Relaxed structures: amorphous Fe70B25Co5

A learned potential made each cell by melting and quenching, and DFT then relaxed it at 0 K.

A cell of the glass, with its volume free (25 B, 5 Co and 70 Fe atoms), relaxed in r2SCAN:
100
Lattice="10.0803 0 0 0 10.0803 0 0 0 10.0803" pbc="T T T"
B 7.481 9.556 0.11
Fe 2.672 6.427 0.245
B 8.34 3.603 0.348
Fe 4.524 4.15 0.312
Fe 5.698 0.712 0.377
Fe 6.872 5.401 0.387
Fe 3.972 8.548 0.429
Fe 1.6 4.274 0.54
Fe 0.39 7.675 0.548
Fe 1.826 9.937 0.47
B 3.721 0.509 0.802
Fe 8.14 1.388 0.802
B 4.786 6.35 0.945
Fe 6.299 7.962 1.013
Fe 9.446 5.442 1.14
B 10.02 0.42 1.303
B 8.03 6.931 1.492
B 2.207 8.121 1.496
Fe 8.682 8.968 1.581
B 2.843 3.258 1.759
Fe 6.594 3.275 1.865
B 6.939 10.025 1.913
Fe 4.41 2.057 1.999
B 5.541 5.151 2.038
Fe 1.379 1.77 2.143
Fe 3.491 5.139 2.237
Fe 9.044 3.383 2.293
Fe 4.912 9.613 2.373
Fe 1.387 6.454 2.451
Fe 0.874 9.205 2.731
Fe 1.212 4.094 2.891
Fe 5.026 7.063 2.997
Fe 9.335 7.203 2.978
Fe 8.725 0.935 3.053
Fe 7.257 5.793 3.095
Fe 7.096 8.549 3.497
Fe 2.981 0.575 3.609
B 5.403 2.884 3.606
Fe 2.895 8.012 3.575
Fe 6.178 0.987 3.828
Fe 3.276 3.023 3.928
B 0.796 0.862 3.975
Co 5.223 4.855 4.182
Fe 7.469 3.221 4.317
B 0.982 5.553 4.336
Co 9.853 2.659 4.374
Fe 9.279 9.212 4.448
Fe 9.154 5.23 4.453
Fe 2.922 5.615 4.478
Fe 4.784 9.132 4.744
B 8.342 7.262 4.792
B 1.417 3.936 4.921
B 4.282 7.098 4.98
Co 0.574 7.363 4.992
Fe 6.302 6.876 5.252
Fe 1.681 9.646 5.362
B 9.986 0.815 5.464
Co 7.943 1.093 5.558
Fe 5.33 2.906 5.679
Fe 1.469 2.097 5.928
Fe 3.599 1.102 6.113
Co 7.057 4.848 6.102
Fe 3.176 3.769 6.242
Fe 2.658 7.611 6.16
Fe 7.376 8.779 6.151
Fe 9.353 3.938 6.398
Fe 5.81 0.525 6.541
Fe 1.312 5.371 6.485
Fe 4.341 5.821 6.649
Fe 8.928 6.657 6.766
Fe 9.851 9.32 6.9
Fe 4.756 8.296 6.979
B 2.936 9.449 7.035
Fe 7.213 2.691 7.164
B 0.877 7.283 7.166
Fe 9.553 1.697 7.417
B 2.733 2.373 7.714
Fe 6.749 6.748 7.757
B 2.533 6.464 7.956
B 8.253 8.466 7.965
Fe 1.571 0.709 8.081
Fe 5.725 4.562 8.137
Fe 4.658 2.526 8.152
Fe 1.008 3.404 8.169
Fe 7.791 0.495 8.312
B 9.909 7.839 8.439
B 5.902 1.049 8.469
Fe 3.047 4.558 8.496
Fe 8.285 4.659 8.543
Fe 3.922 0.22 8.648
Fe 1.99 8.389 8.593
Fe 6.163 8.922 8.75
Fe 0.539 5.874 8.799
Fe 4.665 6.658 8.99
Fe 9.639 9.695 9.423
Fe 6.714 2.814 9.507
Fe 8.269 7.228 9.561
B 9.877 4.095 9.702
Fe 2.843 2.183 9.923
Fe 0.184 2.019 9.989

A cell of the glass, with its volume free (25 B, 5 Co and 70 Fe atoms), relaxed in r2SCAN:
100
Lattice="10.0531 0 0 0 10.0531 0 0 0 10.0531" pbc="T T T"
Fe 7.609 4.001 0.077
B 5.476 0.235 0.166
Fe 1.717 1.289 0.15
Co 5.229 3.891 0.328
Fe 9.959 7.058 0.418
Fe 5.843 8.033 0.422
Fe 4.21 1.881 0.464
Fe 2.652 7.629 0.495
Fe 9.794 9.545 0.517
B 1.76 9.4 0.736
Fe 9.208 1.865 0.932
Fe 7.79 6.231 0.972
Fe 6.654 1.916 1.052
Fe 1.084 3.239 1.392
Co 3.296 4.046 1.524
B 3.271 5.983 1.598
B 2.767 1.915 1.914
Fe 9.249 4.589 1.924
Fe 3.477 9.883 1.851
Fe 5.295 6.102 2.024
Fe 7.945 8.295 2.002
Fe 5.976 9.948 2.144
Fe 6.565 4.153 2.244
Fe 1.331 5.85 2.244
B 8.077 2.811 2.323
Fe 1.12 0.723 2.392
B 9.396 6.835 2.489
Fe 0.838 8.416 2.477
Fe 8.512 0.352 2.586
B 5.809 7.965 2.774
Fe 3.435 7.588 2.936
Fe 4.585 2.183 2.993
Fe 9.705 2.299 3.41
B 2.892 0.893 3.538
Fe 7.556 6.305 3.526
Fe 2.354 2.959 3.605
Fe 6.822 1.804 3.676
Fe 3.309 5.237 3.842
B 9.573 5.687 3.762
B 0.007 10.047 4.001
Fe 8.189 3.985 4.172
Fe 4.496 9.44 4.198
Fe 6.923 8.996 4.279
Co 0.705 4.245 4.444
Fe 5.679 4.379 4.361
Fe 1.252 6.783 4.395
Fe 9.261 8.148 4.442
Fe 2.006 9.231 4.522
Fe 5.51 6.912 4.623
Fe 1.151 1.393 4.941
B 5.37 2.331 4.944
B 3.936 3.366 4.872
Fe 8.378 0.813 5.071
B 7.717 7.138 5.419
Fe 3.526 1.253 5.519
Fe 3.384 7.333 5.543
Fe 9.244 5.565 5.919
Fe 5.899 0.607 6.03
B 5.366 8.582 5.975
Fe 9.674 2.825 6.131
Fe 7.112 2.924 6.146
Fe 2.298 3.285 6.128
Fe 6.846 5.436 6.213
Fe 4.194 5.192 6.268
Fe 1.697 5.442 6.406
Fe 9.94 9.903 6.402
B 1.941 0.114 6.533
Co 1.118 7.916 6.523
Fe 7.452 8.777 6.567
B 9.028 7.492 6.651
Fe 4.794 2.937 6.804
B 1.134 1.649 6.994
Fe 3.621 9.179 7.008
B 4.527 0.914 7.515
Fe 7.884 0.985 7.503
Fe 5.339 7.015 7.452
Fe 8.506 3.94 7.917
Fe 0.161 6.356 8.118
Fe 2.702 6.911 8.092
Fe 2.819 1.754 8.162
Fe 0.963 3.517 8.239
Fe 5.976 4.534 8.225
Co 5.795 9.364 8.249
Fe 9.049 8.737 8.346
Fe 3.423 4.23 8.374
Fe 7.815 6.442 8.536
Fe 9.905 1.325 8.641
Fe 1.408 9.257 8.616
Fe 5.939 1.881 8.711
B 4.282 7.925 8.982
B 8.038 2.13 9.305
Fe 3.621 9.744 9.461
B 9.407 5.116 9.626
B 9.569 3.352 9.734
B 2.534 3.178 9.832
Fe 4.261 6.032 9.775
Fe 7.556 0.048 9.942
Fe 1.713 5.265 9.937
B 6.209 5.698 10.002
B 8.118 8.078 10.022

A cell of the glass, with its volume free (25 B, 5 Co and 70 Fe atoms), relaxed in r2SCAN:
100
Lattice="10.0586 0 0 0 10.0586 0 0 0 10.0586" pbc="T T T"
Fe 3.303 2.773 0.103
Fe 7.29 4.959 0.122
Fe 2.451 8.191 0.148
Fe 8.707 8.825 0.092
Fe 9.947 5.003 0.204
B 2.375 0.643 0.321
Fe 0.794 1.913 0.291
Fe 6.382 7.488 0.623
B 4.626 8.614 0.674
B 1.71 3.845 0.873
Fe 0.349 7.29 0.887
B 5.43 3.703 1.164
Fe 4.98 1.67 1.396
Fe 8.781 1.086 1.495
Fe 0.775 9.719 1.46
Fe 7.158 2.884 1.736
B 8.488 4.453 1.707
Fe 3.958 7.002 1.787
B 6.81 0.868 1.888
Fe 3.639 4.345 1.894
Fe 8.224 6.591 1.906
Fe 3.27 9.644 1.859
Fe 1.73 5.742 2.111
Fe 2.388 1.903 2.249
Fe 0.212 3.43 2.173
Fe 6.081 5.396 2.236
Fe 7.873 9.084 2.235
Fe 5.527 9.419 2.325
B 1.99 8.054 2.355
B 0.438 1.372 2.542
B 9.712 5.418 2.618
Fe 9.983 8.021 3.027
Fe 5.303 3.488 3.496
Fe 6.105 7.478 3.463
Fe 4.111 1.029 3.608
Fe 8.394 3.844 3.747
Fe 6.851 1.4 3.824
B 8.105 7.72 3.845
Fe 1.582 9.869 3.823
Fe 9.181 0.494 3.911
B 0.584 4.658 3.895
Fe 4.071 5.849 3.914
Fe 2.567 3.808 4.02
Fe 3.646 8.432 4.085
Fe 1.65 6.938 4.184
B 7.371 9.26 4.2
Fe 0.575 2.401 4.34
Fe 9.025 6.069 4.565
B 2.454 1.673 4.665
B 6.768 3.236 5.01
Fe 6.473 5.445 4.95
Fe 5.546 9.759 5.023
B 5.149 7.191 5.291
Fe 9.622 8.469 5.345
B 2.296 5.276 5.421
Fe 4.498 2.309 5.666
B 1.855 8.601 5.657
Fe 8.605 2.387 5.811
B 8.045 4.44 5.849
Fe 7.09 7.804 5.785
Co 3.272 0.204 5.867
Fe 7.82 0.091 6.02
B 6.538 1.727 5.983
Fe 0.145 4.361 5.995
Fe 4.328 4.769 6.005
Fe 0.844 0.55 6.088
Fe 3.343 7.009 6.205
Fe 2.181 2.976 6.324
Fe 0.891 6.752 6.394
Fe 8.595 6.388 6.911
Co 4.959 8.584 6.911
Fe 6.409 3.565 6.994
B 0.676 8.713 7.099
Fe 2.186 5.144 7.417
Fe 5.382 0.833 7.476
Co 2.595 8.845 7.658
Co 8.975 9.31 7.817
Fe 7.658 1.52 7.948
Fe 10.031 1.876 7.851
Fe 6.143 5.879 7.853
Fe 8.49 4.192 7.99
B 0.14 5.371 8.021
Fe 4.042 3.593 8.086
B 3.988 5.732 8.055
Fe 2.676 1.403 8.161
B 2.665 6.945 8.287
Fe 6.802 8.54 8.311
Fe 0.635 7.265 8.653
Fe 1.227 3.634 8.764
Fe 4.499 7.484 9.032
Fe 0.944 9.812 9.001
B 4.781 1.688 9.2
Co 8.42 6.692 9.193
Fe 6.142 3.079 9.325
B 9.101 0.738 9.441
Fe 4.047 9.939 9.372
Fe 8.67 2.815 9.903
Fe 2.509 5.531 9.859
Fe 6.851 0.485 9.964
Fe 4.897 5.266 9.983

A cell of the glass, with its volume free (25 B, 5 Co and 70 Fe atoms), relaxed in r2SCAN:
100
Lattice="10.0516 0 0 0 10.0516 0 0 0 10.0516" pbc="T T T"
Fe 8.293 5.091 0.141
B 8.95 0.505 0.287
Fe 3.642 9.676 0.382
Fe 5.924 3.968 0.467
B 3.949 4.439 0.455
Fe 0.664 5.571 0.473
Fe 7.955 2.555 0.696
B 9.853 3.653 0.728
Fe 4.64 6.659 0.969
Co 5.689 1.227 1.217
Fe 0.561 9.459 1.166
Fe 2.244 1.33 1.276
B 6.64 5.758 1.402
Fe 2.445 7.567 1.39
B 0.317 7.342 1.463
Fe 7.035 7.709 1.58
Co 2.714 5.137 1.783
Fe 7.746 9.959 1.862
Fe 3.921 2.916 1.971
Fe 9.638 1.514 2.111
B 6.227 2.891 2.273
B 7.053 4.4 2.316
B 2.589 9.441 2.309
Fe 1.195 3.406 2.364
Fe 4.963 4.922 2.462
Fe 8.887 5.392 2.477
Fe 5.012 8.738 2.572
Fe 8.903 7.758 2.902
Fe 1.048 6.067 2.962
Fe 3.97 0.747 3.073
B 9.504 9.675 3.142
Fe 8.322 3.096 3.353
Fe 3.537 6.787 3.44
Fe 1.074 8.315 3.445
Fe 6.474 6.431 3.549
Fe 1.347 0.691 3.569
Fe 6.313 1.293 3.636
B 2.803 2.315 3.621
B 0.144 2.432 4.007
Fe 2.951 4.433 4.115
Fe 7.047 8.994 4.131
Fe 5.912 3.775 4.151
Fe 8.74 0.99 4.446
Fe 0.472 4.465 4.459
B 4.829 5.518 4.472
Fe 3.077 8.975 4.469
B 9.734 6.627 4.626
Fe 8.185 4.987 4.842
B 2.984 0.919 4.93
Fe 4.996 7.547 5.182
Fe 9.464 8.913 5.241
Fe 4.346 2.467 5.303
Fe 1.774 6.802 5.339
Fe 5.023 0.049 5.391
Fe 1.741 2.489 5.387
Fe 7.793 7.206 5.673
Fe 6.937 2.694 5.86
Fe 9.368 2.831 5.93
B 1.945 4.704 5.986
Fe 6.183 5.218 6.128
Fe 1.352 9.922 6.073
B 6.391 8.648 6.201
Fe 3.823 5.507 6.262
Fe 7.464 0.331 6.469
B 9.501 0.768 6.529
Fe 9.922 5.46 6.519
B 8.131 4.148 6.886
Fe 3.011 8.182 6.94
B 0.949 3.744 7.001
B 5.017 3.717 6.976
Fe 3.292 0.855 7.115
Fe 0.079 7.747 7.275
Fe 3.027 3.244 7.397
Fe 5.558 7.097 7.438
Fe 5.599 1.731 7.516
Fe 0.886 1.824 7.628
Co 5.209 9.402 7.713
Fe 8.03 5.994 7.814
Fe 7.634 8.375 7.905
Fe 8.301 2.04 8.031
Fe 1.848 5.622 7.984
Fe 6.643 3.9 8.297
Fe 9.647 9.814 8.458
Fe 9.673 3.973 8.576
Fe 4.37 5.062 8.597
B 9.87 6.124 8.7
Co 1.936 9.753 8.703
Co 3.731 7.522 9.035
B 2.371 1.701 9.055
Fe 7.284 0.284 9.23
B 5.247 0.66 9.323
B 6.363 2.13 9.401
Fe 6.398 6.371 9.449
Fe 1.262 7.651 9.415
Fe 4.209 2.469 9.544
Fe 2.033 3.674 9.812
Fe 0.362 1.826 9.892
B 2.778 5.824 9.929
Fe 5.79 8.694 9.921
Fe 8.865 7.712 9.982
